Relaxed structures from a DFT study of interstitial Cu at the quadruple Shockley stacking fault (4,4) on (0001) in SiC (P63mc); 4H polytype

They can include metastable forms, forms that only their symmetry keeps from distorting, and reference structures, such as a clean host or a free molecule. Many lattices were held, and may come from another functional. Learned potentials proposed many of the starting structures, and made any amorphous part.

A periodic cell with the fault and a point defect at one site (144 C, 1 Cu and 144 Si atoms, charge +1), relaxed in r2SCAN:
289
Lattice="9.2277 -5.3276 0 0 10.6552 0 0 0 30.1986" pbc="T T T"
Si 7.69 -2.664 0.021
Si 0.001 -0.001 0.02
Si 3.077 -0.002 0.021
Si 6.153 -0.001 0.02
Si 1.538 2.664 0.021
Si 4.616 2.664 0.021
Si 7.692 2.664 0.021
Si 0 5.328 0.021
Si 3.077 5.328 0.02
Si 6.154 5.328 0.021
Si 1.539 7.989 0.021
Si 4.615 7.989 0.021
C 4.615 -2.665 1.907
C 7.69 -2.664 1.907
C 0.001 0 1.907
C 3.077 -0.001 1.907
C 6.153 0 1.907
C 1.539 2.663 1.907
C 4.615 2.663 1.907
C 7.692 2.664 1.907
C 0.001 5.327 1.907
C 3.077 5.327 1.907
C 6.154 5.327 1.907
C 1.539 7.99 1.907
Si 6.153 -3.552 2.533
Si 1.539 -0.889 2.532
Si 4.615 -0.889 2.532
Si 7.691 -0.888 2.533
Si 0.001 1.776 2.532
Si 3.077 1.775 2.532
Si 6.153 1.776 2.532
Si 1.539 4.439 2.532
Si 4.615 4.439 2.532
Si 7.691 4.439 2.533
Si 0.001 7.103 2.533
Si 3.077 7.103 2.533
C 6.153 -3.552 4.415
C 1.539 -0.889 4.414
C 4.615 -0.889 4.414
C 7.691 -0.889 4.415
C 0.001 1.775 4.414
C 3.077 1.775 4.414
C 6.153 1.775 4.414
C 1.539 4.439 4.414
C 4.615 4.439 4.414
C 7.691 4.439 4.415
C 0.001 7.103 4.415
C 3.077 7.103 4.415
Si 7.691 -4.44 5.045
Si 3.077 -1.777 5.045
Si 6.153 -1.777 5.045
Si 1.539 0.887 5.044
Si 4.615 0.887 5.044
Si 7.691 0.887 5.045
Si 0.001 3.551 5.045
Si 3.077 3.551 5.044
Si 6.153 3.551 5.045
Si 1.539 6.215 5.045
Si 4.615 6.215 5.045
Si 0.001 8.879 5.045
C 7.691 -4.44 6.935
C 3.077 -1.776 6.935
C 6.153 -1.776 6.935
C 1.539 0.888 6.935
C 4.615 0.888 6.935
C 7.691 0.888 6.935
C 0.001 3.551 6.935
C 3.077 3.551 6.935
C 6.153 3.551 6.935
C 1.539 6.215 6.935
C 4.615 6.215 6.935
C 0.001 8.879 6.935
Si 6.153 -3.552 7.556
Si 1.539 -0.888 7.556
Si 4.615 -0.888 7.556
Si 7.691 -0.888 7.556
Si 0.001 1.776 7.556
Si 3.077 1.776 7.556
Si 6.153 1.776 7.556
Si 1.539 4.439 7.556
Si 4.615 4.439 7.556
Si 7.691 4.439 7.556
Si 0.001 7.103 7.556
Si 3.077 7.103 7.556
C 6.153 -3.552 9.443
C 1.539 -0.888 9.443
C 4.614 -0.888 9.444
C 7.69 -0.888 9.443
C 0.001 1.776 9.443
C 3.077 1.776 9.444
C 6.152 1.776 9.444
C 1.539 4.439 9.443
C 4.615 4.439 9.443
C 7.691 4.44 9.443
C 0.001 7.103 9.443
C 3.077 7.103 9.443
Si 4.614 -2.664 10.064
Si 7.69 -2.664 10.064
Si 0.001 0 10.065
Si 3.077 0 10.065
Si 6.152 0 10.065
Si 1.539 2.664 10.065
Si 4.615 2.664 10.065
Si 7.691 2.664 10.064
Si 0.001 5.327 10.064
Si 3.077 5.327 10.065
Si 6.153 5.327 10.064
Si 1.539 7.991 10.064
C 4.614 -2.665 11.954
C 7.69 -2.664 11.954
C 0 0 11.955
C 3.076 -0.001 11.956
C 6.152 0 11.955
C 1.538 2.664 11.956
C 4.614 2.664 11.956
C 7.69 2.664 11.954
C 0 5.327 11.954
C 3.076 5.327 11.955
C 6.153 5.327 11.954
C 1.538 7.991 11.954
Si 7.69 -4.439 12.572
Si 6.152 -1.777 12.572
Si 1.538 0.887 12.574
Si 4.614 0.887 12.574
Si 7.69 0.888 12.572
Si -0.001 3.552 12.573
Si 3.076 3.552 12.574
Si 6.153 3.552 12.573
Si 1.538 6.215 12.572
Si 4.615 6.215 12.572
Si 0.001 8.878 12.572
Si 3.076 8.878 12.573
C 7.69 -4.438 14.463
C 6.15 -1.778 14.463
C 9.225 -1.775 14.465
C 1.538 0.887 14.467
C 4.614 0.887 14.467
C 7.69 0.889 14.463
C 3.076 3.552 14.467
C 6.155 3.553 14.465
C 1.536 6.214 14.463
C 4.616 6.214 14.463
C 0.002 8.878 14.463
C 3.076 8.876 14.465
Si 6.152 -3.552 15.089
Si 9.226 -3.551 15.085
Si 4.614 -0.891 15.085
Si 7.684 -0.885 15.083
Si 3.076 1.775 15.088
Si 6.154 1.777 15.085
Si 1.536 4.44 15.085
Si 4.616 4.44 15.085
Si 7.696 4.443 15.083
Si 0 7.103 15.089
Si 3.076 7.096 15.083
Si 1.538 9.764 15.085
C 6.152 -3.552 16.989
C 9.225 -3.547 16.984
C 4.61 -0.893 16.984
C 7.675 -0.88 16.979
C 3.076 1.775 16.987
C 6.154 1.781 16.984
C 1.532 4.439 16.984
C 4.62 4.438 16.984
C 7.704 4.447 16.979
C 0 7.103 16.989
C 3.076 7.086 16.979
C 1.541 9.762 16.984
Si 7.692 -4.435 17.607
Si 6.146 -1.777 17.607
Si 9.208 -1.765 17.574
Si 1.535 0.886 17.591
Si 4.617 0.886 17.591
Si 7.688 0.892 17.607
Si 3.076 3.554 17.591
Si 6.172 3.563 17.574
Si 1.535 6.211 17.608
Si 4.617 6.211 17.608
Si 0.006 8.878 17.608
Si 3.076 8.856 17.575
C 7.697 -4.427 19.503
C 6.137 -1.777 19.503
C 9.143 -1.728 19.468
C 1.514 0.874 19.48
C 4.637 0.874 19.48
C 7.683 0.9 19.503
C 3.076 3.578 19.48
C 6.237 3.6 19.468
C 1.53 6.202 19.503
C 4.622 6.202 19.503
C 3.076 8.782 19.469
C 0.015 8.878 19.503
Si 7.657 -2.663 20.138
Si 3.076 -0.177 20.063
Si 6.16 -0.005 20.138
Si 9.21 0.027 20.138
Si 7.723 2.665 20.138
Si 1.383 2.751 20.062
Si 4.769 2.751 20.062
Si 3.076 5.336 20.138
Si 9.22 5.322 20.138
Si 6.17 5.354 20.138
Si 1.524 7.961 20.138
Si 4.628 7.961 20.138
Cu 3.076 1.778 20.796
C 7.685 -2.663 22.024
C 0 -0.001 22.026
C 6.152 -0.001 22.026
C 9.224 0.002 22.024
C 7.695 2.665 22.024
C 3.076 5.326 22.026
C 6.156 5.33 22.024
C 1.537 7.985 22.024
C 4.615 7.985 22.024
C 3.076 -0.031 22.051
C 1.512 2.678 22.051
C 4.64 2.678 22.051
Si 6.152 -3.553 22.662
Si 9.213 -3.557 22.667
Si 4.625 -0.899 22.667
Si 7.689 -0.889 22.661
Si 6.166 1.771 22.667
Si 7.69 4.439 22.661
Si 1.535 4.453 22.667
Si 4.617 4.453 22.667
Si 0 7.102 22.662
Si 3.076 7.102 22.661
Si 1.527 9.756 22.667
Si 3.076 1.774 22.868
C 6.152 -3.553 24.544
C 7.691 -0.89 24.544
C 7.689 4.438 24.544
C 0 7.103 24.544
C 3.076 7.104 24.544
C 9.226 -3.555 24.551
C 4.617 -0.889 24.551
C 6.154 1.773 24.551
C 1.539 4.442 24.551
C 4.613 4.441 24.551
C 1.535 9.766 24.551
C 3.076 1.775 24.66
Si 6.156 -1.779 25.186
Si 1.514 0.873 25.219
Si 4.638 0.873 25.219
Si 7.694 0.885 25.186
Si 9.224 3.548 25.186
Si 0 3.551 25.186
Si 3.076 3.579 25.219
Si 6.153 3.551 25.186
Si 1.538 6.219 25.186
Si 4.614 6.219 25.186
Si 7.686 6.213 25.186
Si 3.076 8.878 25.186
C 3.077 -1.776 27.073
C 6.154 -1.778 27.072
C 1.532 0.884 27.091
C 4.621 0.884 27.091
C 7.692 0.887 27.072
C 0.001 3.551 27.073
C 3.077 3.558 27.091
C 6.152 3.551 27.073
C 1.538 6.217 27.072
C 4.615 6.217 27.072
C 7.689 6.214 27.072
C -0.001 8.878 27.072
Si 6.152 -3.552 27.703
Si 9.223 -3.551 27.709
Si 4.616 -0.894 27.709
Si 7.691 -0.889 27.703
Si 3.077 1.775 27.711
Si 6.158 1.776 27.709
Si 1.535 4.443 27.709
Si 4.618 4.443 27.709
Si 7.69 4.439 27.703
Si 0.001 7.103 27.703
Si 3.077 7.103 27.703
Si 1.537 9.761 27.709
C 6.153 -3.552 29.583
C 4.615 -0.891 29.586
C 7.69 -0.888 29.583
C -0.001 1.776 29.586
C 3.077 1.775 29.587
C 6.155 1.776 29.586
C 1.537 4.44 29.586
C 4.617 4.44 29.586
C 7.691 4.439 29.583
C 0.001 7.103 29.583
C 3.077 7.103 29.583
C 1.539 9.765 29.586

A periodic cell with the fault and a point defect at one site (144 C, 1 Cu and 144 Si atoms, charge +1), relaxed in r2SCAN:
289
Lattice="9.2277 -5.3276 0 0 10.6552 0 0 0 30.1986" pbc="T T T"
Si 7.695 -2.673 0.001
Si 0.011 5.329 0.001
Si 3.067 5.343 0.001
Si 6.154 5.342 0.001
Si 9.21 5.329 0
Si 1.527 7.983 0.001
Cu 4.612 0.891 1.29
C 7.689 -2.666 1.897
C 3.009 -0.034 1.921
C 6.212 -0.035 1.922
C 1.508 2.682 1.896
C 4.61 2.741 1.921
C 7.713 2.682 1.896
C 0.002 5.331 1.897
C 3.07 5.335 1.897
C 6.151 5.335 1.897
C 9.219 5.331 1.897
C 1.532 7.99 1.897
C 4.61 7.963 1.896
Si 6.159 -3.556 2.532
Si 9.213 -3.554 2.532
Si 7.72 -0.904 2.542
Si 1.534 4.455 2.532
Si 4.61 4.481 2.542
Si 7.687 4.455 2.532
Si 0.007 7.101 2.532
Si 3.062 7.1 2.532
Si 1.501 9.751 2.542
Si 4.61 -0.987 2.599
Si 2.984 1.829 2.598
Si 6.236 1.83 2.599
C 9.224 -3.55 4.415
C 6.15 -3.548 4.415
C 4.61 -0.894 4.444
C 7.693 -0.889 4.421
C 3.065 1.783 4.444
C 6.156 1.783 4.444
C 9.225 1.777 4.415
C 1.536 4.444 4.415
C 7.685 4.444 4.415
C 4.61 4.45 4.421
C 3.071 7.107 4.415
C 1.528 9.767 4.421
Si 7.686 -4.437 5.057
Si 6.16 -1.78 5.067
Si 1.522 0.884 5.068
Si 4.61 0.891 5.062
Si 7.698 0.884 5.067
Si 0.002 3.552 5.059
Si 3.072 3.569 5.068
Si 6.148 3.568 5.067
Si 9.219 3.552 5.059
Si 1.535 6.219 5.057
Si 4.61 6.225 5.059
Si 3.061 8.876 5.068
C 7.686 -4.437 6.942
C 6.151 -1.774 6.948
C 1.532 0.889 6.948
C 4.61 0.891 6.943
C 7.689 0.889 6.948
C -0.001 3.553 6.944
C 3.073 3.558 6.948
C 6.148 3.558 6.948
C 9.222 3.553 6.944
C 1.535 6.219 6.943
C 4.61 6.222 6.944
C 3.069 8.881 6.948
Si 6.149 -3.55 7.577
Si 9.223 -3.549 7.577
Si 4.61 -0.887 7.575
Si 7.689 -0.887 7.578
Si 3.071 1.78 7.576
Si 6.15 1.779 7.575
Si 9.225 1.778 7.576
Si 1.534 4.444 7.577
Si 4.611 4.446 7.578
Si 7.687 4.444 7.577
Si 3.072 7.105 7.577
Si 1.532 9.768 7.578
C 6.15 -3.55 9.455
C 9.224 -3.55 9.455
C 1.534 -0.886 9.456
C 4.611 -0.886 9.453
C 7.688 -0.886 9.455
C 3.073 1.778 9.454
C 6.149 1.778 9.453
C 9.225 1.778 9.455
C 1.535 4.442 9.455
C 4.611 4.443 9.456
C 7.687 4.442 9.455
C 3.073 7.105 9.455
Si 9.225 -5.325 10.086
Si 4.611 -2.662 10.085
Si 7.687 -2.662 10.086
Si 3.073 0.002 10.084
Si 6.15 0.002 10.084
Si 9.225 0.002 10.086
Si 1.535 2.666 10.085
Si 4.611 2.666 10.084
Si 7.688 2.666 10.085
Si 3.073 5.33 10.086
Si 6.15 5.33 10.086
Si 1.535 7.993 10.086
C 9.225 -5.326 11.967
C 4.612 -2.662 11.966
C 7.688 -2.662 11.967
C 3.074 0.001 11.966
C 6.15 0.002 11.965
C 9.226 0.001 11.967
C 1.536 2.665 11.966
C 4.612 2.665 11.965
C 7.688 2.665 11.966
C 3.074 5.329 11.967
C 6.15 5.329 11.967
C 1.536 7.993 11.967
Si 7.688 -4.438 12.594
Si 3.074 -1.775 12.594
Si 6.15 -1.774 12.594
Si 9.226 -1.775 12.594
Si 1.536 0.889 12.594
Si 4.612 0.889 12.593
Si 7.688 0.889 12.594
Si 3.074 3.553 12.594
Si 6.15 3.553 12.594
Si 9.225 3.553 12.594
Si 1.536 6.217 12.594
Si 4.612 6.217 12.594
C 7.688 -4.439 14.477
C 3.074 -1.775 14.476
C 6.15 -1.775 14.476
C 9.226 -1.775 14.477
C 1.536 0.889 14.476
C 4.612 0.889 14.476
C 7.688 0.889 14.476
C 3.074 3.552 14.476
C 6.15 3.552 14.476
C 9.226 3.553 14.476
C 1.536 6.216 14.477
C 4.612 6.216 14.476
Si 6.15 -3.551 15.107
Si 9.226 -3.551 15.107
Si 1.536 -0.887 15.107
Si 4.612 -0.887 15.107
Si 7.688 -0.887 15.107
Si 3.074 1.776 15.107
Si 6.15 1.777 15.107
Si 9.226 1.777 15.107
Si 1.537 4.44 15.107
Si 4.612 4.44 15.107
Si 7.688 4.44 15.107
Si 3.074 7.105 15.107
C 6.15 -3.551 16.997
C 9.226 -3.551 16.997
C 1.536 -0.887 16.997
C 4.612 -0.887 16.997
C 7.688 -0.887 16.997
C 3.074 1.777 16.997
C 6.15 1.777 16.997
C 9.226 1.777 16.997
C 1.537 4.44 16.997
C 4.612 4.441 16.997
C 7.688 4.44 16.997
C 3.074 7.104 16.997
Si 7.688 -4.439 17.619
Si 3.074 -1.775 17.619
Si 6.15 -1.775 17.619
Si 9.226 -1.775 17.619
Si 1.537 0.888 17.62
Si 4.612 0.889 17.62
Si 7.688 0.889 17.619
Si 3.075 3.552 17.62
Si 6.15 3.552 17.62
Si 9.226 3.552 17.62
Si 1.536 6.216 17.619
Si 4.613 6.216 17.619
C 7.689 -4.439 19.506
C 3.074 -1.775 19.506
C 6.15 -1.775 19.506
C 9.226 -1.775 19.506
C 1.537 0.889 19.507
C 4.612 0.889 19.507
C 7.688 0.889 19.506
C 3.075 3.553 19.507
C 6.15 3.553 19.506
C 9.226 3.552 19.506
C 1.536 6.216 19.506
C 4.613 6.217 19.506
Si 9.226 -5.327 20.128
Si 4.612 -2.663 20.129
Si 7.688 -2.663 20.128
Si 3.074 0.001 20.129
Si 6.15 0.001 20.129
Si 9.226 0.001 20.128
Si 1.536 2.665 20.129
Si 4.613 2.665 20.129
Si 7.688 2.665 20.129
Si 3.075 5.329 20.128
Si 6.151 5.329 20.128
Si 1.536 7.992 20.128
C 9.226 -5.327 22.018
C 4.612 -2.663 22.019
C 7.688 -2.663 22.018
C 3.074 0 22.019
C 6.15 0.001 22.019
C 9.226 0.001 22.018
C 1.536 2.665 22.019
C 4.612 2.665 22.019
C 7.688 2.665 22.019
C 3.074 5.328 22.018
C 6.15 5.329 22.018
C 1.536 7.992 22.018
Si 6.151 -3.551 22.638
Si 9.226 -3.551 22.637
Si 4.612 -0.887 22.638
Si 7.688 -0.887 22.638
Si 3.074 1.777 22.638
Si 6.15 1.777 22.638
Si 9.226 1.776 22.638
Si 1.536 4.441 22.638
Si 4.613 4.441 22.638
Si 7.688 4.441 22.637
Si 3.074 7.104 22.638
Si 1.536 9.767 22.638
C 6.151 -3.551 24.528
C 9.226 -3.551 24.528
C 4.612 -0.888 24.53
C 7.69 -0.888 24.529
C 3.074 1.777 24.53
C 6.15 1.777 24.53
C 9.226 1.776 24.528
C 1.537 4.441 24.529
C 4.612 4.442 24.529
C 7.688 4.442 24.528
C 3.073 7.104 24.529
C 1.535 9.767 24.529
Si 7.688 -4.439 25.154
Si 6.151 -1.776 25.151
Si 1.534 0.888 25.15
Si 4.612 0.889 25.151
Si 7.689 0.888 25.151
Si 0.002 3.551 25.151
Si 3.074 3.554 25.15
Si 6.15 3.555 25.151
Si 9.222 3.551 25.151
Si 1.536 6.216 25.155
Si 4.612 6.22 25.151
Si 3.073 8.879 25.151
C 6.154 -1.775 27.049
C 1.533 0.886 27.049
C 7.69 0.886 27.049
C 0.006 3.548 27.048
C 9.217 3.548 27.047
C 3.075 3.557 27.049
C 6.148 3.557 27.049
C 4.612 6.227 27.048
C 3.07 8.881 27.05
C 7.687 -4.438 27.054
C 4.611 0.89 27.051
C 1.536 6.217 27.054
Si 9.226 -3.553 27.671
Si 6.151 -3.548 27.672
Si 4.612 -0.89 27.655
Si 7.7 -0.893 27.651
Si 3.07 1.78 27.655
Si 6.153 1.78 27.655
Si 9.224 1.775 27.671
Si 1.538 4.442 27.672
Si 7.685 4.442 27.671
Si 4.611 4.455 27.651
Si 3.071 7.107 27.671
Si 1.523 9.762 27.651
C 7.726 -0.908 29.542
C 4.61 4.487 29.542
C 1.496 9.747 29.542
C 6.153 -3.545 29.567
C 4.611 -0.899 29.551
C 0 1.772 29.567
C 3.061 1.785 29.551
C 6.16 1.784 29.551
C 9.222 1.773 29.567
C 1.541 4.443 29.567
C 7.68 4.442 29.567
C 3.069 7.111 29.567
Si 3.003 -0.038 30.133
Si 6.219 -0.038 30.133
Si 4.61 2.747 30.132
Si 1.528 2.67 30.195
Si 7.693 2.67 30.195
Si 4.611 7.987 30.195

A periodic cell with the fault and a point defect at one site (144 C, 1 Cu and 144 Si atoms, charge +1), relaxed in r2SCAN:
289
Lattice="9.2277 -5.3276 0 0 10.6552 0 0 0 30.1986" pbc="T T T"
C 3.074 0.002 1.816
C 7.687 -2.661 1.893
C 6.176 0.01 1.879
C 9.226 0.002 1.892
C 1.516 2.685 1.879
C 4.631 2.686 1.879
C 7.687 2.666 1.893
C 3.073 5.33 1.893
C 6.15 5.33 1.891
C 9.199 5.337 1.879
C 1.528 7.968 1.879
C 4.618 7.967 1.879
Si 4.694 -0.933 2.447
Si 3.074 1.873 2.446
Si 1.453 9.723 2.446
Si 9.22 -3.546 2.517
Si 7.702 -0.889 2.521
Si 6.154 1.781 2.517
Si 9.215 1.767 2.521
Si 7.673 4.439 2.521
Si 1.531 4.456 2.521
Si 4.616 4.457 2.521
Si 3.073 7.101 2.517
Si 6.159 7.095 2.521
Cu 3.072 0.001 3.79
C 9.2 -3.535 4.408
C 4.677 -0.924 4.438
C 7.692 -0.884 4.411
C 6.174 1.793 4.408
C 9.223 1.773 4.411
C 3.073 1.855 4.438
C 1.531 4.446 4.411
C 4.615 4.446 4.411
C 7.681 4.443 4.411
C 3.073 7.077 4.408
C 6.15 7.1 4.411
C 1.468 9.731 4.438
Si 6.181 -1.792 5.061
Si 9.223 -1.762 5.052
Si 1.45 0.939 5.119
Si 4.695 0.939 5.119
Si 7.698 0.886 5.052
Si 9.192 3.536 5.061
Si 3.073 3.591 5.061
Si 6.15 3.566 5.052
Si 1.525 6.211 5.052
Si 4.62 6.211 5.052
Si 7.676 6.213 5.052
Si 3.073 8.784 5.12
C 7.686 -4.438 6.942
C 6.156 -1.778 6.946
C 9.225 -1.773 6.942
C 7.685 0.89 6.942
C 9.216 3.55 6.946
C 3.072 3.564 6.946
C 6.146 3.555 6.942
C 1.533 6.219 6.942
C 4.611 6.219 6.942
C 1.528 0.894 6.971
C 4.616 0.894 6.971
C 3.072 8.875 6.971
Si 9.212 -3.542 7.59
Si 4.621 -0.891 7.584
Si 7.689 -0.885 7.579
Si 3.072 1.791 7.584
Si 6.16 1.786 7.59
Si 9.222 1.776 7.579
Si 1.532 4.445 7.579
Si 4.611 4.445 7.579
Si 7.683 4.443 7.579
Si 3.072 7.093 7.591
Si 6.149 7.104 7.579
Si 1.523 9.764 7.584
C 6.147 -3.55 9.457
C 9.22 -3.547 9.463
C 4.611 -0.886 9.459
C 7.686 -0.884 9.457
C 3.072 1.781 9.459
C 6.151 1.781 9.463
C 9.224 1.778 9.457
C 1.533 4.443 9.457
C 4.61 4.443 9.457
C 7.685 4.443 9.457
C 3.071 7.103 9.463
C 1.532 9.769 9.459
Si 9.221 -5.324 10.092
Si 4.61 -2.663 10.091
Si 7.683 -2.659 10.093
Si 3.072 0.003 10.088
Si 6.149 0.003 10.091
Si 9.224 0.003 10.091
Si 1.533 2.668 10.091
Si 4.611 2.669 10.092
Si 7.688 2.668 10.093
Si 3.072 5.328 10.093
Si 6.148 5.331 10.091
Si 1.533 7.993 10.092
C 9.224 -5.325 11.97
C 4.61 -2.662 11.97
C 7.685 -2.661 11.971
C 3.072 0.002 11.968
C 6.148 0.003 11.97
C 9.224 0.003 11.97
C 1.534 2.667 11.97
C 4.61 2.667 11.97
C 7.687 2.667 11.971
C 3.072 5.329 11.971
C 6.148 5.33 11.97
C 1.534 7.994 11.97
Si 7.686 -4.437 12.6
Si 3.072 -1.773 12.599
Si 6.148 -1.773 12.6
Si 9.224 -1.773 12.6
Si 1.534 0.89 12.599
Si 4.61 0.89 12.599
Si 7.687 0.891 12.6
Si 3.072 3.554 12.6
Si 6.149 3.555 12.6
Si 9.225 3.555 12.6
Si 1.534 6.218 12.6
Si 4.61 6.218 12.6
C 7.687 -4.438 14.48
C 3.073 -1.774 14.479
C 6.149 -1.774 14.48
C 9.225 -1.774 14.48
C 1.535 0.89 14.479
C 4.611 0.89 14.479
C 7.687 0.89 14.48
C 3.073 3.553 14.48
C 6.149 3.554 14.48
C 9.225 3.554 14.48
C 1.535 6.217 14.48
C 4.611 6.217 14.48
Si 6.149 -3.55 15.112
Si 9.225 -3.55 15.112
Si 1.535 -0.886 15.112
Si 4.611 -0.886 15.112
Si 7.687 -0.886 15.112
Si 3.073 1.777 15.112
Si 6.149 1.778 15.112
Si 9.225 1.778 15.112
Si 1.535 4.441 15.112
Si 4.611 4.441 15.112
Si 7.687 4.442 15.112
Si 3.073 7.105 15.112
C 6.15 -3.551 17.001
C 9.226 -3.551 17
C 1.536 -0.887 17.001
C 4.612 -0.887 17.001
C 7.688 -0.887 17.001
C 3.074 1.777 17.001
C 6.149 1.777 17
C 9.225 1.777 17.001
C 1.536 4.441 17.001
C 4.612 4.441 17.001
C 7.688 4.441 17.001
C 3.074 7.105 17.001
Si 7.688 -4.439 17.625
Si 3.074 -1.775 17.625
Si 6.15 -1.775 17.625
Si 9.226 -1.775 17.625
Si 1.536 0.889 17.625
Si 4.612 0.889 17.625
Si 7.687 0.889 17.625
Si 3.074 3.553 17.625
Si 6.15 3.553 17.625
Si 9.226 3.553 17.625
Si 1.536 6.217 17.625
Si 4.612 6.217 17.625
C 7.688 -4.439 19.509
C 3.074 -1.775 19.51
C 6.15 -1.775 19.509
C 9.226 -1.775 19.509
C 1.536 0.889 19.51
C 4.612 0.889 19.51
C 7.688 0.889 19.509
C 3.074 3.552 19.509
C 6.15 3.552 19.509
C 9.226 3.552 19.509
C 1.536 6.216 19.509
C 4.612 6.216 19.509
Si 9.226 -5.327 20.133
Si 4.612 -2.663 20.133
Si 7.688 -2.663 20.133
Si 3.074 0.001 20.134
Si 6.15 0.001 20.133
Si 9.226 0.001 20.133
Si 1.536 2.665 20.133
Si 4.612 2.664 20.133
Si 7.688 2.665 20.133
Si 3.074 5.328 20.133
Si 6.15 5.328 20.133
Si 1.536 7.992 20.133
C 9.226 -5.327 22.021
C 4.612 -2.663 22.021
C 7.688 -2.663 22.021
C 3.074 0.001 22.021
C 6.15 0 22.021
C 9.226 0.001 22.02
C 1.536 2.664 22.021
C 4.612 2.664 22.021
C 7.688 2.664 22.021
C 3.074 5.328 22.021
C 6.15 5.328 22.02
C 1.536 7.992 22.021
Si 6.15 -3.551 22.642
Si 9.226 -3.551 22.642
Si 1.536 -0.887 22.642
Si 4.612 -0.887 22.642
Si 7.688 -0.888 22.642
Si 3.074 1.777 22.642
Si 6.15 1.776 22.642
Si 9.226 1.776 22.642
Si 1.536 4.44 22.642
Si 4.612 4.44 22.642
Si 7.688 4.44 22.642
Si 3.074 7.104 22.642
C 6.15 -3.551 24.531
C 9.226 -3.551 24.531
C 1.536 -0.887 24.532
C 4.612 -0.887 24.532
C 7.688 -0.887 24.531
C 3.074 1.777 24.532
C 6.15 1.777 24.532
C 9.226 1.777 24.531
C 1.536 4.441 24.531
C 4.612 4.441 24.531
C 7.688 4.441 24.531
C 3.074 7.104 24.531
Si 7.688 -4.439 25.155
Si 3.074 -1.775 25.156
Si 6.151 -1.775 25.155
Si 9.226 -1.775 25.155
Si 1.536 0.889 25.156
Si 4.612 0.889 25.156
Si 7.688 0.888 25.155
Si 3.074 3.554 25.155
Si 6.15 3.553 25.155
Si 9.225 3.552 25.155
Si 1.536 6.217 25.155
Si 4.613 6.217 25.155
C 7.688 -4.439 27.052
C 3.074 -1.774 27.053
C 6.153 -1.776 27.051
C 1.536 0.89 27.053
C 4.612 0.89 27.053
C 7.688 0.889 27.052
C -0.001 3.554 27.052
C 3.074 3.556 27.051
C 6.149 3.554 27.052
C 9.224 3.552 27.051
C 1.535 6.218 27.052
C 4.613 6.218 27.052
Si 6.152 -3.551 27.668
Si 9.225 -3.549 27.667
Si 4.615 -0.888 27.664
Si 7.69 -0.887 27.668
Si 3.074 1.781 27.664
Si 6.151 1.778 27.666
Si 9.224 1.777 27.668
Si 1.536 4.443 27.669
Si 4.612 4.443 27.668
Si 7.686 4.44 27.668
Si 3.074 7.104 27.666
Si 1.533 9.767 27.664
C 6.152 -3.551 29.561
C 9.223 -3.548 29.56
C 4.617 -0.889 29.557
C 7.691 -0.887 29.561
C 3.074 1.784 29.558
C 6.153 1.78 29.559
C 9.223 1.776 29.561
C 1.536 4.445 29.562
C 4.612 4.445 29.561
C 7.685 4.441 29.561
C 3.074 7.102 29.559
C 1.531 9.767 29.557
Si 9.217 -5.322 30.176
Si 7.686 -2.661 30.19
Si 3.074 0.002 30.15
Si 6.158 0.006 30.176
Si 9.226 0.002 30.19
Si 1.529 2.671 30.176
Si 4.619 2.672 30.176
Si 7.689 2.667 30.19
Si 3.074 5.328 30.19
Si 6.15 5.33 30.19
Si 1.535 7.985 30.176
Si 4.613 7.985 30.176
